Relaxed crystal structures

RbKSiO3 (C2/m), relaxed in r2SCAN:
{"group": "C2/m", "cell": {"a": 11.182, "b": 5.856, "c": 7.999, "beta": 128.32}, "sites": [["Rb", "4i", 0.1919, 0, 0.7935], ["K", "4i", 0.4373, 0, 0.6601], ["Si", "4i", 0.1206, 0, 0.1829], ["O", "4g", 0, 0.2048, 0], ["O", "4i", 0.1218, 0, 0.3827], ["O", "4i", 0.2813, 0, 0.2292]]}

RbKSiO3 (Ama2), relaxed in r2SCAN:
{"group": "Ama2", "cell": {"a": 5.411, "b": 6.57, "c": 11.756}, "sites": [["Rb", "4b", 0.25, 0.1909, 0], ["K", "4b", 0.25, 0.1881, 0.3111], ["Si", "4b", 0.25, 0.1501, 0.6614], ["O", "4a", 0, 0, 0.6755], ["O", "4b", 0.25, 0.2471, 0.5364], ["O", "4b", 0.25, 0.3017, 0.7679]]}

KCa5Mg5AlSi12O36 (C2), relaxed in r2SCAN:
{"group": "C2", "cell": {"a": 9.687, "b": 8.914, "c": 15.776, "beta": 105.81}, "sites": [["K", "2a", 0, 0.0001, 0], ["Ca", "2b", 0, 0.3942, 0.5], ["Ca", "4c", 0.0011, 0.9957, 0.6687], ["Ca", "4c", 0.0067, 0.3919, 0.8319], ["Mg", "2b", 0, 0.7881, 0.5], ["Mg", "4c", 0.0015, 0.6048, 0.334], ["Mg", "4c", 0.0032, 0.7881, 0.1656], ["Al", "2a", 0, 0.5995, 0], ["Si", "4c", 0.2122, 0.103, 0.506], ["Si", "4c", 0.2132, 0.2855, 0.0096], ["Si", "4c", 0.213, 0.2895, 0.3401], ["Si", "4c", 0.2147, 0.1015, 0.8436], ["Si", "4c", 0.2141, 0.2875, 0.6738], ["Si", "4c", 0.2175, 0.1009, 0.1762], ["O", "4c", 0.1109, 0.6036, 0.1216], ["O", "4c", 0.1105, 0.6121, 0.7958], ["O", "4c", 0.1145, 0.7822, 0.2981], ["O", "4c", 0.116, 0.6078, 0.4646], ["O", "4c", 0.1154, 0.7838, 0.6304], ["O", "4c", 0.1155, 0.7563, 0.9655], ["O", "4c", 0.135, 0.446, 0.9822], ["O", "4c", 0.1352, 0.4429, 0.6447], ["O", "4c", 0.1372, 0.9464, 0.4748], ["O", "4c", 0.1395, 0.4467, 0.308], ["O", "4c", 0.1377, 0.945, 0.8166], ["O", "4c", 0.1483, 0.1882, 0.9165], ["O", "4c", 0.1482, 0.2169, 0.4188], ["O", "4c", 0.149, 0.1755, 0.2535], ["O", "4c", 0.1488, 0.1769, 0.5849], ["O", "4c", 0.1567, 0.937, 0.1532], ["O", "4c", 0.1532, 0.2178, 0.0906], ["O", "4c", 0.1541, 0.205, 0.752]]}

SiSe (Pnma), relaxed in r2SCAN:
{"group": "Pnma", "cell": {"a": 10.811, "b": 3.556, "c": 4.809}, "sites": [["Si", "4c", 0.1257, 0.25, 0.072], ["Se", "4c", 0.847, 0.25, 0.5864]]}
